Relaxed structures: Pnna GeAsSe(001) on F-43m LiZnN(110)

1 cell of GeAsSe(001) on 3 of LiZnN(110), with [100] along [001]; the film is strained by +1.2% and −4.5% in the plane and +2.2% along its normal. The learned potential PET-MAD placed the film on the substrate, for up to three pairs of terminations. DFT then relaxed up to 6 Å on each side of the interface, with the rest of the substrate held and the rest of the film rigid, and the same atoms of each slab alone.

The interface (16 As, 16 Ge, 39 Li, 39 N, 16 Se and 39 Zn atoms), relaxed in r2SCAN+rVV10:
165
Lattice="0 4.8597 0 -10.309 0 0 0 0 60.48" pbc="T T F"
Li -6.876 0.002 7.533
Li -3.439 0.002 7.533
Li -0.003 0.002 7.533
N -8.588 3.62 7.89
N -5.152 3.62 7.89
N -1.715 3.62 7.89
Zn -6.872 2.649 8.048
Zn -3.436 2.649 8.048
Zn 0 2.649 8.048
N -6.872 1.208 9.513
N -3.436 1.208 9.513
N 0 1.208 9.513
Zn -8.592 4.84 9.488
Zn -5.156 4.84 9.488
Zn -1.72 4.84 9.488
Li -8.59 2.38 9.627
Li -5.154 2.38 9.627
Li -1.718 2.38 9.627
Li -6.873 0.005 11.246
Li -3.437 0.005 11.246
Li 0 0.005 11.246
Zn -6.872 2.446 11.285
Zn -3.436 2.446 11.285
Zn 0.001 2.446 11.285
N -8.59 3.646 11.276
N -5.154 3.646 11.276
N -1.717 3.646 11.276
Zn -8.591 0 12.972
Zn -5.154 0 12.972
Zn -1.718 0 12.972
N -6.873 1.215 12.972
N -3.436 1.215 12.972
N 0 1.215 12.972
Li -8.591 2.43 12.972
Li -5.154 2.43 12.972
Li -1.718 2.43 12.972
Li -6.873 0 14.69
Li -3.436 0 14.69
Li 0 0 14.69
Zn -6.873 2.43 14.69
Zn -3.436 2.43 14.69
Zn 0 2.43 14.69
N -8.591 3.645 14.69
N -5.154 3.645 14.69
N -1.718 3.645 14.69
Zn -8.591 0 16.408
Zn -5.154 0 16.408
Zn -1.718 0 16.408
N -6.873 1.215 16.408
N -3.436 1.215 16.408
N 0 1.215 16.408
Li -8.591 2.43 16.408
Li -5.154 2.43 16.408
Li -1.718 2.43 16.408
Li -6.873 0 18.127
Li -3.436 0 18.127
Li 0 0 18.127
Zn -6.873 2.43 18.127
Zn -3.436 2.43 18.127
Zn 0 2.43 18.127
N -8.591 3.645 18.127
N -5.154 3.645 18.127
N -1.718 3.645 18.127
Zn -8.591 0 19.845
Zn -5.154 0 19.845
Zn -1.718 0 19.845
N -6.873 1.215 19.845
N -3.436 1.215 19.845
N 0 1.215 19.845
Li -8.591 2.43 19.845
Li -5.154 2.43 19.845
Li -1.718 2.43 19.845
Li -6.873 0 21.563
Li -3.436 0 21.563
Li 0 0 21.563
Zn -6.873 2.43 21.563
Zn -3.436 2.43 21.563
Zn 0 2.43 21.563
N -8.591 3.645 21.563
N -5.154 3.645 21.563
N -1.718 3.645 21.563
Zn -8.591 0 23.281
Zn -5.154 0 23.281
Zn -1.718 0 23.281
N -6.873 1.215 23.281
N -3.436 1.215 23.281
N 0 1.215 23.281
Li -8.591 2.43 23.281
Li -5.154 2.43 23.281
Li -1.718 2.43 23.281
Zn -3.445 2.466 24.949
Li -6.859 0.039 25.037
Zn -10.295 2.46 24.958
Zn -6.875 2.477 24.954
N -1.718 3.641 24.983
N -8.593 3.662 24.989
N -5.158 3.656 24.971
Li -10.261 0.014 25.076
Li -3.522 0.023 25.071
Li -8.589 2.443 26.636
Li -1.715 2.368 26.601
Li -5.141 2.453 26.604
N -3.442 1.207 26.742
N -6.876 1.304 26.69
Zn -1.758 4.834 26.745
N -0.009 1.194 26.764
Zn -8.497 0.062 26.9
Zn -5.263 0.084 26.958
Zn -3.399 2.601 28.201
Zn -0.031 2.604 28.215
Zn -6.84 2.76 28.203
N -8.65 3.572 28.387
N -5.076 3.569 28.383
N -1.719 3.619 28.373
Li -0.101 0.004 28.638
Li -3.477 4.834 28.77
Li -7.921 4.324 29.952
Se -6.37 2.607 31.231
Se -9.592 0.893 31.36
As -3.618 0.129 31.544
As -1.877 3.267 31.485
Ge -7.92 1.753 32.828
Ge -5.34 3.947 32.952
Ge -0.254 4.299 33.039
Ge -2.756 1.728 33.199
As -7.027 0.132 34.419
As -8.82 3.313 34.467
Se -4.44 2.545 34.633
Se -1.182 0.836 34.71
Se -4.364 0.105 37.37
Se -1.171 3.296 37.375
As -8.828 0.869 37.595
As -7.01 2.537 37.597
Ge -2.771 4.129 38.874
Ge -5.333 1.483 39.044
Ge -0.197 1.916 39.047
Ge -7.922 4.132 39.229
As -1.861 0.862 40.502
As -3.678 2.544 40.51
Se -6.333 0.135 40.723
Se -9.51 3.266 40.724
Se -9.515 0.845 43.419
Se -6.337 2.564 43.436
As -1.861 3.289 43.641
As -3.684 0.111 43.652
Ge -7.93 1.695 44.923
Ge -5.338 3.91 45.118
Ge -0.2 4.352 45.096
Ge -2.773 1.705 45.275
As -7.016 0.104 46.56
As -8.835 3.297 46.555
Se -1.179 0.862 46.772
Se -4.362 2.534 46.787
Se -4.386 0.122 49.492
Se -1.154 3.283 49.493
As -8.82 0.851 49.784
As -7.029 2.548 49.786
Ge -2.772 4.13 50.959
Ge -5.346 1.469 51.198
Ge -0.199 1.929 51.195
Ge -7.926 4.13 51.423
As -1.887 0.849 52.603
As -3.66 2.554 52.605
Se -6.336 0.146 52.903
Se -9.521 3.25 52.899

The strained slab of Pnna GeAsSe(001) alone (16 As, 16 Ge and 16 Se atoms), relaxed in r2SCAN+rVV10:
48
Lattice="0 4.8597 0 -10.309 0 0 0 0 35.84" pbc="T T F"
Se -9.526 0.814 7.099
Se -6.316 2.578 7.1
As -3.649 0.12 7.391
As -1.885 3.272 7.392
Ge -7.921 1.696 8.566
Ge -5.342 3.915 8.799
Ge -0.192 4.337 8.8
Ge -2.767 1.696 9.039
As -7.034 0.119 10.215
As -8.807 3.274 10.215
Se -1.149 0.83 10.498
Se -4.384 2.563 10.498
Se -4.364 0.099 13.213
Se -1.172 3.29 13.218
As -8.829 0.863 13.438
As -7.01 2.53 13.439
Ge -2.771 4.122 14.717
Ge -5.333 1.476 14.887
Ge -0.198 1.91 14.89
Ge -7.923 4.125 15.072
As -1.862 0.856 16.345
As -3.678 2.538 16.353
Se -6.333 0.128 16.566
Se -9.51 3.259 16.567
Se -9.516 0.838 19.262
Se -6.338 2.558 19.279
As -3.685 0.104 19.495
As -1.862 3.282 19.484
Ge -7.93 1.688 20.766
Ge -0.2 4.345 20.939
Ge -5.338 3.903 20.961
Ge -2.773 1.699 21.118
As -7.016 0.098 22.403
As -8.835 3.291 22.398
Se -1.18 0.856 22.614
Se -4.363 2.527 22.63
Se -4.387 0.116 25.334
Se -1.154 3.276 25.336
As -8.82 0.844 25.627
As -7.03 2.541 25.629
Ge -2.773 4.124 26.802
Ge -5.346 1.462 27.041
Ge -0.2 1.923 27.038
Ge -7.927 4.123 27.266
As -1.888 0.842 28.446
As -3.661 2.547 28.448
Se -6.337 0.14 28.746
Se -9.521 3.243 28.742
